Relaxed surfaces of MgZn2 (P63/mmc)

Miller indices refer to the conventional cell with roughly a = 5.2 Å, c = 8.5 Å. A slab's termination, or an adsorbate's site, needn't be the most stable one. Unless it was free, the lattice is the bulk crystal's, which may come from another functional.

A (11-23) slab (24 Mg and 48 Zn atoms), relaxed in r2SCAN with the first 29 atoms held:
72
Lattice="8.8874 0 0 4.4437 11.4121 0 0 0 25.6704" pbc="T T F"
Mg 5.925 0.039 10.815
Zn 3.691 2.057 10.949
Zn 8.135 2.084 10.918
Zn 7.382 7.777 10.933
Mg 10.369 4.102 11.052
Zn 4.444 4.491 11.407
Mg 7.406 4.88 11.762
Zn 1.505 1.205 11.88
Zn 5.196 6.925 11.865
Zn 9.64 6.897 11.896
Mg 11.85 8.943 11.999
Zn 8.887 9.332 12.354
Mg 5.925 9.721 12.709
Zn 8.135 0.326 12.843
Zn 3.691 0.354 12.812
Zn 2.939 6.046 12.828
Mg 5.925 2.372 12.946
Zn 8.887 2.761 13.301
Mg 2.962 3.149 13.656
Zn 5.196 5.167 13.79
Zn 9.64 5.195 13.76
Zn 10.392 10.887 13.775
Mg 7.406 7.213 13.893
Zn 4.444 7.601 14.248
Mg 10.369 7.99 14.603
Zn 7.382 4.316 14.722
Zn 8.135 10.008 14.737
Zn 12.579 10.036 14.707
Mg 1.481 0.641 14.84
Zn 3.644 5.777 7.384
Mg 10.463 7.677 7.413
Zn 4.581 8.004 7.639
Mg 7.385 8.506 7.962
Zn 5.266 10.49 8.038
Zn 9.583 10.387 8.066
Zn 10.403 4.745 8.168
Mg 7.392 0.954 8.252
Zn 4.515 1.292 8.588
Mg 1.504 1.798 8.779
Zn 3.728 3.759 8.913
Zn 8.238 3.77 8.983
Mg 5.961 5.765 9.037
Zn 11.85 9.54 8.989
Zn 8.784 6.236 9.379
Zn 5.996 2.989 9.888
Mg 2.978 6.645 9.988
Zn 9.647 8.672 9.983
Zn 5.2 8.68 10.061
Mg 7.392 10.717 10.088
Zn 4.445 11.081 10.456
Zn 4.44 1.011 15.201
Mg 7.388 1.409 15.465
Zn 5.191 3.415 15.603
Zn 9.662 3.422 15.678
Mg 2.973 5.455 15.668
Zn 5.98 9.128 15.788
Zn 8.779 5.862 16.279
Mg 5.955 6.342 16.626
Zn 2.956 2.526 16.71
Zn 3.711 8.306 16.714
Zn 8.226 8.337 16.698
Mg 10.401 10.275 16.9
Zn 4.497 10.738 17.134
Mg 7.374 11.104 17.38
Zn 10.375 7.364 17.496
Zn 0.726 1.72 17.618
Mg 7.366 3.643 17.636
Zn 5.175 1.643 17.653
Zn 4.521 4.163 17.989
Mg 10.464 4.475 18.232
Zn 7.39 0.897 18.273
Zn 3.616 6.374 18.296

A (20-21) slab (40 Mg and 80 Zn atoms), relaxed in r2SCAN:
120
Lattice="10.2623 0 0 2.5656 17.428 0 0 0 25.0621" pbc="T T F"
Zn 10.264 3.906 7.429
Mg 2.585 0.142 7.733
Mg 7.676 0.143 7.734
Zn 10.264 1.511 7.934
Zn 5.135 1.586 7.976
Zn 3.801 10.341 7.971
Zn 6.46 10.344 7.97
Zn 11.583 10.349 7.957
Zn 8.94 10.353 7.962
Mg 2.567 13.038 7.999
Mg 7.695 13.035 7.999
Zn 5.13 8.103 8.155
Zn 10.261 8.114 8.189
Zn 5.137 14.74 8.204
Zn 10.256 14.746 8.209
Zn 1.298 5.89 8.316
Zn 8.963 5.89 8.321
Mg 2.585 3.181 8.359
Mg 7.679 3.178 8.363
Zn 3.879 5.88 8.37
Zn 6.385 5.882 8.373
Mg 2.566 16.164 8.734
Mg 7.7 16.134 8.763
Zn 5.131 12.267 9.096
Zn 10.261 12.282 9.088
Mg 2.561 8.238 9.574
Mg 7.701 8.239 9.575
Mg 5.132 3.802 10.099
Zn 1.255 1.119 10.196
Zn 3.87 1.119 10.187
Zn 6.393 1.118 10.194
Zn 9.005 1.12 10.198
Zn 5.129 9.81 10.181
Zn 10.265 9.846 10.184
Mg 10.262 3.791 10.254
Zn 5.136 16.296 10.394
Zn 10.258 16.298 10.394
Zn 2.564 5.352 10.516
Zn 7.7 5.35 10.518
Zn 3.841 14.064 10.493
Zn 6.423 14.056 10.506
Zn 8.967 14.061 10.509
Zn 11.557 14.066 10.498
Mg 2.567 11.314 10.554
Mg 7.694 11.313 10.555
Mg 10.261 6.875 10.944
Mg 5.131 6.887 10.97
Zn 2.566 2.944 11.498
Zn 7.696 2.939 11.509
Mg 2.566 16.423 11.928
Mg 7.695 16.421 11.94
Mg 10.263 12.004 12.245
Zn 3.868 9.242 12.309
Zn 6.396 9.245 12.305
Zn 8.993 9.23 12.279
Zn 11.532 9.229 12.281
Mg 5.133 11.973 12.276
Zn 2.566 0.503 12.41
Zn 7.694 0.499 12.422
Zn 2.561 7.014 12.531
Zn 7.701 7.015 12.531
Zn 2.568 13.529 12.64
Zn 7.696 13.526 12.652
Mg 10.262 2.025 12.817
Mg 5.13 2.056 12.786
Zn 1.27 4.799 12.783
Zn 3.867 4.784 12.757
Zn 6.395 4.787 12.753
Zn 8.993 4.8 12.781
Mg 5.133 15.036 13.122
Mg 10.262 15.034 13.134
Zn 2.566 11.09 13.553
Zn 7.697 11.085 13.564
Mg 5.131 7.142 14.092
Mg 10.264 7.153 14.118
Mg 2.568 2.715 14.507
Mg 7.695 2.715 14.508
Zn 2.562 8.679 14.544
Zn 7.699 8.677 14.546
Zn 3.861 17.396 14.554
Zn 6.405 17.401 14.556
Zn 8.987 17.393 14.569
Zn 11.534 17.391 14.564
Zn 2.569 15.159 14.668
Zn 7.692 15.161 14.668
Mg 10.263 10.237 14.808
Zn 5.134 4.219 14.881
Zn 10.26 4.183 14.878
Zn 3.87 12.911 14.868
Zn 6.392 12.91 14.876
Zn 9.007 12.909 14.866
Zn 11.519 12.909 14.864
Mg 5.131 10.227 14.963
Mg 2.561 5.79 15.487
Mg 7.701 5.791 15.488
Zn 10.263 1.747 15.974
Zn 5.132 1.762 15.966
Mg 5.128 15.323 16.299
Mg 10.262 15.293 16.328
Zn 1.299 8.139 16.741
Zn 3.877 8.147 16.689
Zn 6.384 8.149 16.692
Zn 8.964 8.139 16.746
Mg 7.678 10.848 16.703
Mg 2.583 10.851 16.699
Zn 5.132 5.926 16.907
Zn 10.264 5.915 16.873
Zn 2.572 16.711 16.853
Zn 7.691 16.717 16.858
Mg 2.568 0.994 17.063
Mg 7.696 0.991 17.063
Zn 1.323 3.676 17.1
Zn 3.802 3.685 17.092
Zn 6.462 3.688 17.091
Zn 8.942 3.68 17.105
Zn 5.127 12.443 17.086
Zn 10.261 12.518 17.128
Mg 2.587 13.886 17.328
Mg 7.678 13.887 17.329
Zn 10.261 10.123 17.633
